Relaxed structures: R-3c LaAlO3(01-12) on Pnma Na2S5(001)

4 cells of LaAlO3(01-12) on 1 of Na2S5(001), with [2-201] along [100]; the film is strained by +0.2% and −4.8% in the plane and +2.1% along its normal. The learned potential PET-MAD placed the film on the substrate, for up to three pairs of terminations. DFT then relaxed up to 6 Å on each side of the interface, with the rest of the substrate held and the rest of the film rigid, and the same atoms of each slab alone.

The interface (40 Al, 40 La, 28 Na, 120 O and 70 S atoms), relaxed in r2SCAN+rVV10:
298
Lattice="7.5733 0 0 0 14.3853 0 0 0 53.76" pbc="T T F"
Na 3.071 3.6 6.666
S 5.478 10.797 6.829
S 2.154 1.233 7.432
S 2.185 5.976 7.441
S 4.548 12.499 7.548
S 4.526 9.113 7.557
Na 0.01 0 8.662
Na 0.013 7.182 8.662
S 3.368 1.873 8.966
S 3.393 5.321 8.973
S 5.379 8.656 9.392
S 5.38 12.914 9.401
Na 7.224 10.786 9.6
S 6.439 3.591 9.7
S 2.614 3.601 9.887
Na 3.527 10.786 9.934
S 1.61 8.715 10.319
S 1.615 12.856 10.312
S 7.204 1.936 10.669
S 7.207 5.253 10.664
Na 3.791 0.011 11.267
Na 3.795 7.181 11.27
S 0.353 9.102 11.909
S 0.36 12.475 11.904
S 6 1.474 12.272
S 6.004 5.711 12.27
Na 4.129 3.596 12.416
S 4.867 10.789 12.58
S 1.08 10.789 12.859
Na 0.395 3.596 12.977
S 2.247 1.467 13.204
S 2.247 5.726 13.204
S 4.098 9.109 13.512
S 4.098 12.469 13.512
Na 0 0 14.154
Na 0 7.193 14.154
S 3.475 1.916 14.796
S 3.475 5.276 14.796
S 5.326 8.66 15.104
S 5.326 12.918 15.104
Na 7.179 10.789 15.331
S 6.493 3.596 15.449
S 2.707 3.596 15.729
Na 3.392 10.789 15.847
S 1.539 8.66 16.074
S 1.539 12.918 16.074
S 7.262 1.916 16.382
S 7.262 5.276 16.382
Na 3.787 0 17.024
Na 3.787 7.193 17.024
S 0.311 9.109 17.666
S 0.311 12.469 17.666
S 6.034 1.467 17.974
S 6.034 5.726 17.974
Na 4.182 3.596 18.201
S 4.867 10.789 18.319
S 1.08 10.789 18.599
Na 0.395 3.596 18.717
S 2.247 1.467 18.944
S 2.247 5.726 18.944
S 4.098 9.109 19.252
S 4.098 12.469 19.252
Na 0 0 19.894
Na 0 7.193 19.894
S 3.475 1.916 20.536
S 3.475 5.276 20.536
S 5.326 8.66 20.844
S 5.326 12.918 20.844
Na 7.179 10.789 21.071
S 6.493 3.596 21.189
S 2.737 3.593 21.499
Na 3.436 10.796 21.676
S 1.527 8.726 21.913
S 7.286 5.369 21.951
S 1.54 12.94 21.978
S 7.237 1.965 22.229
Na 3.971 0.126 22.733
Na 3.707 7.142 22.674
S 6.138 6.081 23.503
S 0.266 9.183 23.485
S 0.29 12.542 23.577
S 6.03 1.783 23.932
Na 0.379 3.866 24.027
S 4.833 10.23 24.227
S 1.003 10.836 24.519
S 2.444 5.554 24.931
S 4.209 12.235 24.9
S 3.665 8.8 25.145
S 2.873 0.407 25.193
Na 0.118 0.442 25.64
Na 4.897 4.484 25.568
Na 0.121 7.336 25.711
S 1.816 3.974 26.172
S 3.948 1.629 26.457
S 4.85 7.814 26.542
S 5.219 12.567 26.614
S 0.061 4.843 26.929
O 0.633 8.417 27.7
O 4.323 11.725 27.675
O 0.548 0.936 27.803
O 4.522 4.617 27.83
La 2.723 6.113 27.964
La 6.461 9.881 27.998
La 2.471 13.864 27.985
La 6.284 2.618 28.083
Na 2.593 9.859 28.072
O 4.542 9.926 29.506
Al 0.704 8.117 29.562
Al 0.607 0.956 29.69
O 4.571 2.699 29.727
Al 4.504 4.535 29.67
O 0.808 6.329 29.659
O 2.614 8.19 29.671
O 2.519 11.694 29.673
Al 4.449 11.761 29.692
O 6.379 11.761 29.662
O 0.788 13.519 29.701
O 4.313 13.579 29.686
O 2.569 0.997 29.79
O 0.519 2.773 29.802
O 2.524 4.507 29.79
O 6.322 8.165 29.755
O 0.6 9.993 29.773
O 6.284 0.901 29.877
Al 0.636 4.567 29.876
O 6.368 4.559 29.865
O 4.361 6.381 29.851
Al 4.454 8.167 29.887
Al 0.663 11.778 29.933
Al 4.429 0.953 29.969
La 2.531 2.788 31.606
La 6.345 6.355 31.593
O 0.693 8.102 31.64
O 4.465 11.669 31.605
O 0.672 0.876 31.67
La 6.34 2.781 31.725
O 4.439 4.474 31.67
O 0.654 4.637 31.723
La 2.555 6.349 31.662
O 4.416 8.292 31.7
La 2.524 9.933 31.651
La 6.371 9.935 31.692
O 0.622 11.818 31.727
La 2.542 13.563 31.706
La 6.335 13.565 31.662
O 4.388 0.987 31.753
O 0.792 2.761 33.511
O 4.596 6.366 33.484
O 0.798 9.951 33.505
O 4.579 13.534 33.512
Al 0.65 0.969 33.609
Al 4.434 0.956 33.636
O 6.331 1.073 33.587
Al 0.662 4.559 33.626
Al 4.429 4.566 33.596
O 2.549 4.698 33.593
Al 0.65 8.148 33.602
Al 4.445 8.151 33.62
O 6.338 8.301 33.567
Al 0.655 11.746 33.636
Al 4.435 11.746 33.61
O 2.549 11.873 33.562
O 2.541 0.843 33.658
O 4.306 2.759 33.704
O 6.328 4.439 33.658
O 0.52 6.355 33.704
O 2.541 8.036 33.658
O 4.306 9.951 33.704
O 6.328 11.632 33.658
O 0.52 13.548 33.704
O 4.482 0.874 35.535
O 0.594 1.042 35.534
La 2.551 2.753 35.523
La 6.315 2.757 35.546
O 0.695 4.47 35.535
O 4.381 4.639 35.534
La 6.338 6.35 35.523
La 2.528 6.353 35.546
O 4.482 8.066 35.535
O 0.594 8.235 35.534
La 2.551 9.946 35.523
La 6.315 9.95 35.546
O 0.695 11.663 35.535
O 4.381 11.831 35.534
La 2.528 13.546 35.546
La 6.338 13.542 35.523
O 2.537 1.076 37.41
O 4.562 2.755 37.366
O 6.323 4.672 37.41
O 0.776 6.351 37.366
O 2.537 8.269 37.41
O 4.562 9.947 37.366
O 6.323 11.865 37.41
O 0.776 13.544 37.366
O 6.321 0.836 37.517
Al 0.642 0.955 37.464
Al 4.429 0.955 37.464
O 2.534 4.433 37.517
Al 0.642 4.552 37.464
Al 4.429 4.551 37.464
O 6.321 8.029 37.517
Al 0.642 8.148 37.464
Al 4.429 8.148 37.464
O 2.534 11.625 37.517
Al 0.642 11.744 37.464
Al 4.429 11.744 37.464
O 0.512 2.752 37.563
O 4.299 6.348 37.563
O 0.512 9.945 37.563
O 4.299 13.541 37.563
O 0.688 0.867 39.393
O 4.374 1.036 39.393
La 6.331 2.746 39.381
La 2.521 2.75 39.404
O 4.475 4.463 39.393
O 0.587 4.632 39.393
La 2.544 6.343 39.381
La 6.308 6.346 39.404
O 0.688 8.059 39.393
O 4.374 8.228 39.393
La 2.521 9.943 39.404
La 6.331 9.939 39.381
O 4.475 11.656 39.393
O 0.587 11.825 39.393
La 2.544 13.535 39.381
La 6.308 13.539 39.404
O 0.768 2.748 41.224
O 4.555 6.344 41.224
O 0.768 9.94 41.224
O 4.555 13.537 41.224
Al 0.635 0.948 41.322
Al 4.422 0.948 41.323
O 6.316 1.069 41.269
Al 0.635 4.545 41.323
Al 4.422 4.545 41.322
O 2.53 4.665 41.269
Al 0.635 8.141 41.322
Al 4.422 8.141 41.323
O 6.316 8.262 41.269
Al 0.635 11.737 41.323
Al 4.422 11.737 41.322
O 2.53 11.858 41.269
O 2.527 0.83 41.376
O 4.292 2.745 41.421
O 6.313 4.426 41.376
O 0.505 6.341 41.421
O 2.527 8.022 41.376
O 4.292 9.938 41.421
O 6.313 11.618 41.376
O 0.505 13.534 41.421
O 4.477 0.838 43.194
La 6.295 2.742 43.228
O 0.69 4.434 43.194
La 2.509 6.338 43.228
O 4.477 8.03 43.194
La 6.295 9.935 43.228
O 0.69 11.627 43.194
La 2.509 13.531 43.228
O 0.577 1.05 43.288
La 2.545 2.731 43.308
O 4.363 4.647 43.288
La 6.331 6.327 43.308
O 0.577 8.243 43.288
La 2.545 9.924 43.308
O 4.363 11.839 43.288
La 6.331 13.52 43.308
Al 4.429 0.923 44.982
Al 0.642 4.519 44.982
Al 4.429 8.116 44.982
Al 0.642 11.712 44.982
O 2.559 0.955 45.09
O 4.503 2.712 45.098
O 6.346 4.551 45.09
O 0.717 6.308 45.098
O 2.559 8.148 45.09
O 4.503 9.904 45.098
O 6.346 11.744 45.09
O 0.717 13.501 45.098
O 6.262 0.959 45.228
O 2.475 4.555 45.228
O 6.262 8.151 45.228
O 2.475 11.748 45.228
Al 0.587 0.972 45.332
Al 4.374 4.568 45.332
Al 0.587 8.164 45.332
Al 4.374 11.761 45.332
O 0.507 2.798 45.375
O 4.294 6.394 45.375
O 0.507 9.991 45.375
O 4.294 13.587 45.375
La 6.167 2.871 46.877
La 2.38 6.467 46.877
La 6.167 10.064 46.877
La 2.38 13.66 46.877
O 0.835 0.727 47.157
O 4.621 4.323 47.157
O 0.835 7.92 47.157
O 4.621 11.516 47.157

The strained slab of R-3c LaAlO3(01-12) alone (40 Al, 40 La and 120 O atoms), relaxed in r2SCAN+rVV10:
200
Lattice="7.5733 0 0 0 14.3853 0 0 0 33.6" pbc="T T F"
O 0.443 1.28 7.094
O 4.224 4.882 7.091
O 0.443 8.473 7.094
O 4.225 12.074 7.091
La 6.444 2.745 7.383
La 2.653 6.345 7.382
La 6.444 9.938 7.383
La 2.653 13.538 7.383
O 4.524 2.765 8.835
O 0.737 6.362 8.842
O 4.524 9.958 8.836
O 0.737 13.555 8.842
Al 0.671 1.008 8.912
Al 4.456 4.605 8.907
Al 0.67 8.201 8.911
Al 4.456 11.797 8.907
O 2.59 0.986 9.024
O 6.376 4.581 9.02
O 2.589 8.178 9.023
O 6.376 11.774 9.02
O 6.294 1.038 9.166
O 0.595 2.859 9.181
O 2.507 4.635 9.165
O 4.381 6.456 9.18
O 6.294 8.231 9.166
O 0.595 10.052 9.181
O 2.507 11.827 9.165
O 4.381 13.648 9.18
Al 4.429 1.051 9.272
Al 0.643 4.647 9.272
Al 4.429 8.243 9.272
Al 0.643 11.839 9.272
La 2.521 2.838 10.938
La 6.308 6.434 10.936
La 2.521 10.031 10.938
La 6.308 13.627 10.936
O 0.695 0.9 10.959
La 6.346 2.831 11.033
O 4.482 4.495 10.958
La 2.56 6.427 11.033
O 0.695 8.093 10.959
La 6.346 10.023 11.033
O 4.482 11.688 10.958
La 2.56 13.619 11.033
O 4.376 1.159 11.06
O 0.588 4.754 11.06
O 4.376 8.352 11.06
O 0.588 11.947 11.06
O 0.777 2.825 12.802
O 4.564 6.421 12.801
O 0.777 10.017 12.802
O 4.564 13.614 12.801
Al 0.643 1.021 12.923
O 6.324 1.149 12.898
Al 4.429 4.618 12.923
O 2.538 4.745 12.898
Al 0.643 8.214 12.923
O 6.324 8.341 12.898
Al 4.429 11.81 12.923
O 2.538 11.938 12.898
O 2.533 0.91 12.994
Al 4.428 1.031 12.959
O 4.298 2.826 13.04
O 6.319 4.506 12.994
Al 0.642 4.628 12.959
O 0.511 6.422 13.04
O 2.533 8.103 12.994
Al 4.428 8.224 12.959
O 4.298 10.018 13.04
O 6.319 11.699 12.994
Al 0.642 11.82 12.959
O 0.511 13.615 13.04
O 4.474 0.941 14.871
O 0.586 1.109 14.87
La 2.542 2.82 14.859
La 6.306 2.824 14.882
O 0.687 4.537 14.871
O 4.372 4.705 14.87
La 2.52 6.42 14.882
La 6.329 6.416 14.859
O 4.474 8.133 14.871
O 0.586 8.302 14.87
La 2.542 10.013 14.859
La 6.306 10.017 14.882
O 0.687 11.729 14.871
O 4.372 11.898 14.87
La 2.52 13.613 14.882
La 6.329 13.609 14.859
O 2.528 1.143 16.746
O 4.554 2.821 16.701
O 6.315 4.739 16.746
O 0.767 6.418 16.701
O 2.528 8.335 16.746
O 4.554 10.014 16.701
O 6.315 11.932 16.746
O 0.767 13.61 16.701
Al 0.633 1.022 16.8
Al 4.42 1.022 16.8
Al 0.633 4.618 16.8
Al 4.42 4.618 16.8
Al 0.633 8.215 16.8
Al 4.42 8.215 16.8
Al 0.633 11.811 16.8
Al 4.42 11.811 16.8
O 6.312 0.903 16.853
O 0.504 2.819 16.899
O 2.525 4.499 16.853
O 4.29 6.415 16.899
O 6.312 8.096 16.853
O 0.504 10.011 16.899
O 2.525 11.692 16.853
O 4.29 13.608 16.899
O 0.68 0.934 18.729
O 4.365 1.102 18.729
La 2.513 2.817 18.74
La 6.322 2.813 18.717
O 4.466 4.53 18.729
O 0.579 4.699 18.729
La 2.535 6.41 18.717
La 6.299 6.413 18.74
O 0.68 8.126 18.729
O 4.365 8.295 18.729
La 2.513 10.01 18.74
La 6.322 10.006 18.717
O 4.466 11.723 18.729
O 0.579 11.891 18.729
La 2.535 13.602 18.717
La 6.299 13.606 18.74
O 6.308 1.136 20.605
O 0.76 2.814 20.56
O 2.521 4.732 20.605
O 4.547 6.411 20.56
O 6.308 8.329 20.605
O 0.76 10.007 20.56
O 2.521 11.925 20.605
O 4.547 13.604 20.56
O 2.518 0.896 20.711
Al 0.626 1.015 20.658
Al 4.413 1.015 20.659
O 6.305 4.493 20.711
Al 0.626 4.612 20.659
Al 4.413 4.612 20.658
O 2.518 8.089 20.711
Al 0.626 8.208 20.658
Al 4.413 8.208 20.659
O 6.305 11.685 20.711
Al 0.626 11.804 20.659
Al 4.413 11.804 20.658
O 4.283 2.812 20.757
O 0.497 6.408 20.757
O 4.283 10.005 20.757
O 0.497 13.601 20.757
O 4.468 0.904 22.529
O 0.681 4.501 22.529
O 4.468 8.097 22.529
O 0.681 11.693 22.529
O 0.568 1.117 22.624
La 2.536 2.798 22.644
La 6.287 2.809 22.564
O 4.355 4.714 22.624
La 2.5 6.405 22.564
La 6.323 6.394 22.644
O 0.568 8.31 22.624
La 2.536 9.991 22.644
La 6.287 10.002 22.564
O 4.355 11.906 22.624
La 2.5 13.598 22.564
La 6.323 13.587 22.644
Al 4.42 0.99 24.318
Al 0.634 4.586 24.318
Al 4.42 8.182 24.318
Al 0.634 11.779 24.318
O 2.551 1.022 24.426
O 4.495 2.778 24.434
O 6.338 4.618 24.426
O 0.708 6.375 24.434
O 2.551 8.214 24.426
O 4.495 9.971 24.434
O 6.338 11.811 24.426
O 0.708 13.567 24.434
O 6.253 1.026 24.564
O 2.466 4.622 24.564
O 6.253 8.218 24.564
O 2.466 11.815 24.564
Al 0.579 1.038 24.668
O 0.498 2.865 24.711
Al 4.365 4.635 24.668
O 4.285 6.461 24.711
Al 0.579 8.231 24.668
O 0.498 10.057 24.711
Al 4.365 11.827 24.668
O 4.285 13.654 24.711
La 6.158 2.938 26.213
La 2.371 6.534 26.213
La 6.158 10.131 26.213
La 2.371 13.727 26.213
O 0.826 0.794 26.493
O 4.613 4.39 26.493
O 0.826 7.986 26.493
O 4.613 11.583 26.493

The interface (40 Al, 40 La, 28 Na, 120 O and 70 S atoms), relaxed in r2SCAN+rVV10:
298
Lattice="7.5733 0 0 0 14.3853 0 0 0 53.76" pbc="T T F"
S 5.46 10.798 6.615
S 2.061 1.227 7.176
S 2.086 5.977 7.183
Na 0.866 3.608 7.285
S 4.517 9.111 7.348
S 4.538 12.501 7.341
Na 0.005 7.285 8.43
Na 0.003 14.286 8.425
S 3.352 1.854 8.642
S 3.386 5.331 8.633
S 5.364 8.681 9.195
S 5.367 12.893 9.204
S 6.422 3.591 9.437
Na 7.219 10.787 9.399
S 2.673 3.602 9.564
Na 3.517 10.787 9.73
S 1.613 8.72 10.105
S 1.618 12.854 10.096
S 7.207 1.919 10.397
S 7.208 5.27 10.391
Na 3.778 0.035 11.01
Na 3.78 7.154 11.008
S 0.351 9.1 11.689
S 0.357 12.477 11.684
S 6.007 1.488 12.007
S 6.012 5.698 12.002
Na 4.103 3.597 12.174
S 4.867 10.789 12.349
S 1.08 10.789 12.629
Na 0.395 3.596 12.747
S 2.247 1.467 12.974
S 2.247 5.726 12.974
S 4.098 9.109 13.281
S 4.098 12.469 13.281
Na 0 0 13.924
Na 0 7.193 13.924
S 3.475 1.916 14.566
S 3.475 5.276 14.566
S 5.326 8.66 14.874
S 5.326 12.918 14.874
Na 7.179 10.789 15.101
S 6.493 3.596 15.219
S 2.707 3.596 15.498
Na 3.392 10.789 15.616
S 1.539 8.66 15.844
S 1.539 12.918 15.844
S 7.262 1.916 16.151
S 7.262 5.276 16.151
Na 3.787 0 16.794
Na 3.787 7.193 16.794
S 0.311 9.109 17.436
S 0.311 12.469 17.436
S 6.034 1.467 17.744
S 6.034 5.726 17.744
Na 4.182 3.596 17.971
S 4.867 10.789 18.089
S 1.08 10.789 18.368
Na 0.395 3.596 18.486
S 2.247 1.467 18.713
S 2.247 5.726 18.713
S 4.098 9.109 19.021
S 4.098 12.469 19.021
Na 0 0 19.663
Na 0 7.193 19.663
S 3.475 1.916 20.306
S 3.475 5.276 20.306
S 5.326 8.66 20.613
S 5.326 12.918 20.613
Na 7.179 10.789 20.84
S 6.493 3.596 20.959
S 2.705 3.597 21.257
S 1.631 8.645 21.327
S 1.641 12.933 21.341
Na 3.505 10.783 21.497
S 7.044 1.839 21.902
S 7.328 5.245 21.933
Na 3.828 7.307 22.524
Na 3.653 14.33 22.582
S 0.536 9.102 23.02
S 0.638 12.489 23.091
S 5.735 1.507 23.481
S 6.094 5.732 23.559
S 1.464 10.75 23.852
Na 0.023 3.477 24.044
Na 4.035 3.872 23.992
S 5.566 11.091 24.441
S 1.693 1.483 24.853
S 2.862 7.302 25.088
S 3.915 12.158 25.13
Na 0.104 7.039 25.59
S 6.001 9.419 25.668
Na 7.17 14.037 25.666
S 1.935 3.19 26.035
S 4.045 6.057 26.287
S 3.932 2.411 26.416
S 4.469 13.614 26.491
S 0.181 9.815 26.69
O 4.542 3.003 27.721
O 0.443 13.567 27.726
O 0.316 6.37 27.767
O 3.939 10.021 27.915
La 2.049 0.774 28.006
La 6.153 4.883 28.017
La 2.376 8.074 27.955
La 5.816 11.479 28.057
Na 2.162 11.67 28.143
O 4.015 0.882 29.459
O 0.211 11.629 29.566
Al 0.22 13.462 29.589
O 2.188 2.685 29.662
Al 4.145 2.697 29.712
O 0.234 4.485 29.66
Al 0.413 6.337 29.658
O 4.002 8.051 29.715
O 5.944 13.45 29.742
O 0.371 0.926 29.805
O 4.221 4.526 29.796
O 2.264 6.285 29.818
O 5.966 6.334 29.798
O 2.143 9.924 29.828
Al 4.041 9.873 29.754
O 2.243 13.462 29.771
Al 0.325 2.725 29.935
O 6.043 2.7 29.871
O 0.426 8.127 29.864
Al 0.297 9.889 29.946
O 5.99 9.882 29.881
O 4.135 11.736 29.882
Al 4.122 13.54 29.917
Al 4.097 6.298 29.972
La 6.035 0.913 31.642
O 4.053 2.581 31.642
La 2.233 4.509 31.637
La 6.011 8.098 31.647
La 2.181 0.902 31.702
O 0.403 2.794 31.74
La 6.011 4.511 31.709
O 0.316 6.203 31.674
La 2.19 8.105 31.725
O 4.063 9.809 31.695
La 2.201 11.71 31.67
La 5.971 11.7 31.725
O 0.282 13.392 31.65
O 4.136 13.654 31.724
O 4.139 6.363 31.766
O 0.325 10.011 31.758
O 0.187 0.903 33.505
O 3.974 4.489 33.511
O 0.183 8.099 33.518
O 3.967 11.707 33.499
Al 4.111 2.697 33.622
O 6.004 2.822 33.571
Al 0.33 6.3 33.624
O 2.216 6.421 33.61
Al 4.11 9.897 33.625
O 5.994 10.03 33.613
Al 0.322 13.49 33.625
Al 4.106 13.503 33.645
O 2.21 13.624 33.589
O 4.241 0.906 33.731
O 2.22 2.587 33.685
Al 0.328 2.705 33.65
O 0.454 4.503 33.731
O 6.006 6.183 33.685
Al 4.108 6.295 33.654
O 4.241 8.099 33.731
O 2.22 9.78 33.685
Al 0.312 9.897 33.653
O 0.454 11.695 33.731
O 6.006 13.376 33.685
La 5.996 0.901 35.549
La 2.21 4.497 35.549
La 5.996 8.093 35.549
La 2.21 11.69 35.549
La 2.232 0.904 35.572
O 0.279 2.618 35.561
O 4.166 2.786 35.561
La 6.019 4.501 35.572
O 4.065 6.214 35.561
O 0.38 6.383 35.561
La 2.232 8.097 35.572
O 0.279 9.81 35.561
O 4.166 9.979 35.561
La 6.019 11.693 35.572
O 4.065 13.406 35.561
O 0.38 13.575 35.561
O 3.985 0.902 37.392
O 2.224 2.82 37.437
O 0.198 4.498 37.392
O 6.011 6.416 37.437
O 3.985 8.095 37.392
O 2.224 10.012 37.437
O 0.198 11.691 37.392
O 6.011 13.609 37.437
O 6.013 2.58 37.543
Al 0.332 2.699 37.49
Al 4.119 2.699 37.49
O 2.227 6.176 37.543
Al 0.332 6.295 37.49
Al 4.119 6.295 37.49
O 6.013 9.773 37.543
Al 0.332 9.892 37.49
Al 4.119 9.892 37.49
O 2.227 13.369 37.543
Al 0.332 13.488 37.49
Al 4.119 13.488 37.49
O 0.462 0.899 37.589
O 4.248 4.496 37.589
O 0.462 8.092 37.589
O 4.248 11.688 37.589
La 2.217 0.894 39.408
La 6.026 0.898 39.431
O 4.072 2.611 39.42
O 0.387 2.779 39.419
La 2.24 4.494 39.431
La 6.003 4.49 39.408
O 0.286 6.207 39.42
O 4.173 6.376 39.419
La 2.217 8.086 39.408
La 6.026 8.09 39.431
O 4.072 9.803 39.42
O 0.387 9.972 39.419
La 2.24 11.687 39.431
La 6.003 11.683 39.408
O 0.286 13.4 39.42
O 4.173 13.568 39.419
O 0.206 0.895 41.251
Al 0.339 2.692 41.349
Al 4.126 2.692 41.349
O 6.018 2.813 41.295
O 3.992 4.492 41.251
Al 0.339 6.288 41.349
Al 4.126 6.288 41.349
O 2.231 6.409 41.295
O 0.206 8.088 41.251
Al 0.339 9.885 41.349
Al 4.126 9.885 41.349
O 6.018 10.006 41.295
O 3.992 11.684 41.251
Al 0.339 13.481 41.349
Al 4.126 13.481 41.349
O 2.231 13.602 41.295
O 4.255 0.892 41.448
O 2.234 2.573 41.402
O 0.469 4.489 41.448
O 6.021 6.17 41.402
O 4.255 8.085 41.448
O 2.234 9.766 41.402
O 0.469 11.681 41.448
O 6.021 13.362 41.402
O 0.284 2.581 43.22
O 4.071 6.178 43.22
O 0.284 9.774 43.22
O 4.071 13.37 43.22
La 2.252 0.889 43.255
La 6.003 0.878 43.335
O 4.184 2.794 43.314
La 2.216 4.475 43.335
La 6.039 4.486 43.255
O 0.397 6.391 43.314
La 2.252 8.082 43.255
La 6.003 8.071 43.335
O 4.184 9.987 43.314
La 2.216 11.667 43.335
La 6.039 11.678 43.255
O 0.397 13.583 43.314
Al 0.332 2.667 45.008
Al 4.118 6.263 45.008
Al 0.332 9.859 45.008
Al 4.118 13.456 45.008
O 4.044 0.859 45.125
O 2.201 2.699 45.116
O 0.257 4.455 45.125
O 5.988 6.295 45.116
O 4.044 8.052 45.125
O 2.201 9.891 45.116
O 0.257 11.648 45.125
O 5.988 13.488 45.116
O 6.072 2.703 45.254
O 2.286 6.299 45.254
O 6.072 9.895 45.254
O 2.286 13.492 45.254
O 0.467 0.946 45.402
Al 4.173 2.715 45.359
O 4.254 4.542 45.402
Al 0.387 6.312 45.359
O 0.467 8.138 45.402
Al 4.173 9.908 45.359
O 4.254 11.734 45.402
Al 0.387 13.504 45.359
La 2.381 1.018 46.903
La 6.167 4.615 46.903
La 2.381 8.211 46.903
La 6.167 11.807 46.903
O 3.926 2.471 47.183
O 0.139 6.067 47.183
O 3.926 9.663 47.183
O 0.139 13.26 47.183
